Relaxed crystal structures

Sc8N5 (R-3m), relaxed in r2SCAN:
{"group": "R-3m", "cell": {"a": 6.402, "c": 15.82}, "sites": [["N", "3a", 0, 0, 0], ["N", "3b", 0, 0, 0.5], ["N", "9d", 0.5, 0, 0.5], ["Sc", "6c", 0, 0, 0.2427], ["Sc", "18h", 0.1705, 0.8295, 0.5792]]}
